Relaxed structures: I4/mmm MoSi2(001) on P2/c InNbO4(010)

5 cells of MoSi2(001) on 2 of InNbO4(010), with [2-10] along [101]; the film is strained by +1.9% and −4.2% in the plane and +0.9% along its normal. The learned potential PET-MAD placed the film on the substrate, for up to three pairs of terminations. DFT then relaxed up to 6 Å on each side of the interface, with the rest of the substrate held and the rest of the film rigid, and the same atoms of each slab alone.

The interface (16 In, 15 Mo, 16 Nb, 64 O and 30 Si atoms), relaxed in r2SCAN+rVV10:
141
Lattice="-4.7572 5.1455 0 -4.9411 -5.1455 0 0 0 48" pbc="T T F"
O -3.642 -2.862 7.014
O -6.109 0.301 7.011
O -1.26 0.301 7.011
O -3.55 2.283 7.014
In -4.877 -1.278 7.597
In -4.785 3.867 7.597
Nb -7.256 1.291 8.105
Nb -2.406 1.291 8.105
O -6.257 -2.316 8.669
O -8.339 -0.249 8.669
O -3.49 -0.249 8.669
O -6.165 2.829 8.669
O -3.532 -2.855 9.809
O -6.212 0.286 9.809
O -1.363 0.286 9.809
O -3.44 2.29 9.809
Nb -7.296 -1.284 10.299
Nb -2.447 -1.284 10.299
In -4.918 -3.858 11.048
In -4.826 1.287 11.048
O -6.052 -2.074 11.454
O -8.544 -0.5 11.454
O -3.695 -0.5 11.454
O -5.96 3.071 11.454
O -3.737 -3.08 12.793
O -6.007 0.507 12.793
O -1.158 0.507 12.793
O -3.645 2.065 12.793
In -4.872 -1.286 13.165
In -4.78 3.859 13.165
Nb -7.251 1.286 13.972
Nb -2.402 1.286 13.972
O -6.269 -2.259 14.417
O -8.325 -0.314 14.417
O -3.476 -0.314 14.417
O -6.177 2.887 14.417
O -3.522 -2.887 15.591
O -6.223 0.314 15.591
O -1.373 0.314 15.591
O -3.43 2.259 15.591
Nb -7.297 -1.286 16.037
Nb -2.448 -1.286 16.037
In -4.918 -3.859 16.844
In -4.826 1.286 16.844
O -6.053 -2.065 17.215
O -8.54 -0.507 17.215
O -3.691 -0.507 17.215
O -5.961 3.08 17.215
O -3.737 -3.08 18.576
O -6.007 0.507 18.576
O -1.158 0.507 18.576
O -3.645 2.065 18.576
In -4.872 -1.286 18.948
In -4.78 3.859 18.948
Nb -7.251 1.286 19.755
Nb -2.402 1.286 19.755
O -6.269 -2.259 20.2
O -8.325 -0.314 20.2
O -3.476 -0.314 20.2
O -6.177 2.887 20.2
O -3.522 -2.887 21.375
O -6.223 0.314 21.375
O -1.373 0.314 21.375
O -3.43 2.259 21.375
Nb -7.297 -1.286 21.82
Nb -2.448 -1.286 21.82
In -4.918 -3.859 22.627
In -4.826 1.286 22.627
O -6.053 -2.065 22.999
O -8.54 -0.507 22.999
O -3.691 -0.507 22.999
O -5.961 3.08 22.999
O -3.713 -3.072 24.341
O -6.022 0.493 24.324
O -3.674 2.056 24.346
O -1.182 0.496 24.377
In -4.861 -1.287 24.68
In -4.784 3.858 24.759
Nb -7.236 1.271 25.525
Nb -2.43 1.301 25.554
O -6.243 -2.271 25.901
O -8.356 -0.259 26.021
O -3.579 -0.309 26.036
O -6.209 2.902 26.041
O -3.578 -2.961 27.141
O -6.094 0.359 27.102
O -3.461 2.371 27.062
O -1.49 0.268 27.157
Nb -7.137 -1.29 27.538
Nb -2.602 -1.328 27.546
In -4.938 -4.005 28.383
In -4.745 1.343 28.478
O -6.016 -2.149 28.611
O -3.836 -0.854 28.947
O -7.873 -0.274 29.029
O -6.231 3.087 28.98
Si -4.357 -1.115 30.61
Si -7.543 -0.137 30.692
Si -3.466 1.899 30.69
Si -6.32 3.002 30.701
Si -5.526 -4.372 30.782
Mo -5.48 0.853 31.91
Mo -3.576 -3.201 31.986
Mo -6.449 -2.192 31.976
Mo -2.531 -0.131 32.053
Mo -4.41 3.937 32.089
Si -5.518 -4.256 33.293
Si -4.522 -1.157 33.259
Si -7.382 -0.145 33.28
Si -3.476 1.893 33.261
Si -6.382 2.931 33.294
Si -3.574 -3.23 34.607
Si -6.468 -2.204 34.596
Si -2.549 -0.149 34.611
Si -5.437 0.881 34.601
Si -4.414 3.969 34.622
Mo -5.531 -4.263 35.91
Mo -4.506 -1.175 35.91
Mo -7.397 -0.146 35.91
Mo -3.481 1.912 35.91
Mo -6.372 2.941 35.91
Si -3.573 -3.233 37.192
Si -6.464 -2.204 37.192
Si -2.548 -0.146 37.192
Si -5.439 0.883 37.192
Si -4.414 3.971 37.192
Si -5.527 -4.266 38.504
Si -4.502 -1.179 38.504
Si -7.393 -0.15 38.504
Si -3.477 1.908 38.504
Si -6.368 2.937 38.504
Mo -3.569 -3.239 39.752
Mo -6.461 -2.21 39.752
Mo -2.544 -0.152 39.752
Mo -5.436 0.877 39.752
Mo -4.411 3.965 39.752
Si -5.525 -4.267 41.02
Si -4.5 -1.179 41.02
Si -7.391 -0.15 41.02
Si -3.475 1.908 41.02
Si -6.366 2.937 41.02

The strained slab of I4/mmm MoSi2(001) alone (15 Mo and 30 Si atoms), relaxed in r2SCAN+rVV10:
45
Lattice="-4.7572 5.1455 0 -4.9411 -5.1455 0 0 0 24" pbc="T T F"
Si -5.549 -4.276 6.873
Si -4.524 -1.188 6.873
Si -7.415 -0.159 6.873
Si -3.499 1.899 6.873
Si -6.39 2.928 6.873
Mo -3.591 -3.246 8.095
Mo -6.482 -2.217 8.095
Mo -2.566 -0.159 8.095
Mo -5.457 0.87 8.095
Mo -4.432 3.957 8.095
Si -5.549 -4.275 9.384
Si -4.524 -1.188 9.384
Si -7.415 -0.159 9.384
Si -3.499 1.899 9.384
Si -6.39 2.928 9.384
Si -3.592 -3.246 10.703
Si -6.483 -2.217 10.703
Si -2.567 -0.159 10.703
Si -5.458 0.87 10.703
Si -4.433 3.957 10.703
Mo -5.55 -4.275 12.002
Mo -4.525 -1.188 12.002
Mo -7.416 -0.159 12.002
Mo -3.5 1.899 12.002
Mo -6.391 2.928 12.002
Si -3.591 -3.245 13.285
Si -6.482 -2.216 13.285
Si -2.566 -0.158 13.285
Si -5.457 0.871 13.285
Si -4.432 3.958 13.285
Si -5.545 -4.279 14.597
Si -4.52 -1.192 14.597
Si -7.411 -0.162 14.597
Si -3.495 1.896 14.597
Si -6.386 2.925 14.597
Mo -3.588 -3.251 15.844
Mo -6.479 -2.222 15.844
Mo -2.563 -0.164 15.844
Mo -5.454 0.865 15.844
Mo -4.429 3.952 15.844
Si -5.544 -4.279 17.112
Si -4.519 -1.192 17.112
Si -7.41 -0.163 17.112
Si -3.494 1.895 17.112
Si -6.385 2.924 17.112
